Cs2LuScSe4 (R-3m)

Cs2LuScSe4 was built from CsLuTe2 (R-3m; itself a constructed crystal) by making a 1 + 1 superlattice of Lu and Sc (0001) planes (on the ordered crystal's own axes), then replacing Te by Se.

Our DFT code relaxed the cell in HSE06, with our DFT code's soft PAW datasets, plane waves to 420 eV, Gaussian smearing of 0.02 eV, and energies, forces and stresses corrected to twice the k-points along each axis by r2SCAN's change. That geometry also served for r2SCAN+rVV10+SOC (our DFT code). A copy was also relaxed with r2SCAN (our DFT code).

Computing times, on virtual CPUs of a shared AMD EPYC server
Method | k-points | One run
HSE06 (our DFT code) | 4×4×4 | 2.7 min on 2 CPUs
r2SCAN (our DFT code) | 7×7×7 | 2.4 min on 1 CPU
TASK (VASP) | 7×7×7 | not given
r2SCAN+rVV10+SOC (our DFT code) | 7×7×7 | 1.8 min on 4 CPUs
HSEsol (our DFT code) | 4×4×4 | 2 min on 2 CPUs
One run is the wall time to compute the 8-atom cell from scratch, at fixed geometry with those k-points, plus any analysis of its bands, orbitals and charges, which differs between methods. Semilocal runs correct the energies, forces and stresses of HSE06 (our DFT code) and HSEsol (our DFT code) for a coarse k-mesh, and a single run's time leaves them out.

The HSE06 k-mesh is coarse, which can put its gap about 0.05 eV off.

Property | HSE06 | r2SCAN | r2SCAN+rVV10+SOC
Band gap (eV) | 2.41 | 1.84 | 1.68
Formation energy (eV/atom) | −1.828 | −1.898 | n/a
Volume per atom (Å³) | 30.36 | 30.27 | n/a
Bulk modulus (GPa) | 39 | 41 | n/a
Harmonic-mean electron mass (m_e) | n/a | 0.640 | n/a
Harmonic-mean hole mass (m_e) | n/a | 0.45 | n/a

In HSE06 the gap is indirect. The hybrid HSEsol in our DFT code disagrees on the harmonic-mean electron mass, giving 0.473 m_e.

At 0 K, PBEsol in our DFT code finds no imaginary vibration at the zone centre.

The crystal is trigonal (R-3m). Its primitive cell in extended XYZ format, in Å:
8
Lattice="4.1153 0 0 -2.0576 3.5639 0 2.0576 1.188 16.5621" pbc="T T T"
Se 2.058 3.564 5.572
Se 4.115 2.376 13.969
Se 0 2.376 2.709
Se 2.058 1.188 10.874
Cs 2.058 3.564 0.054
Cs 0 2.376 8.227
Sc 2.058 1.188 4.141
Lu 2.058 3.564 12.422

Cs has 6 Se at 3.56 Å; Lu has 6 Se at 2.84 Å; Sc has 6 Se at 2.77 Å.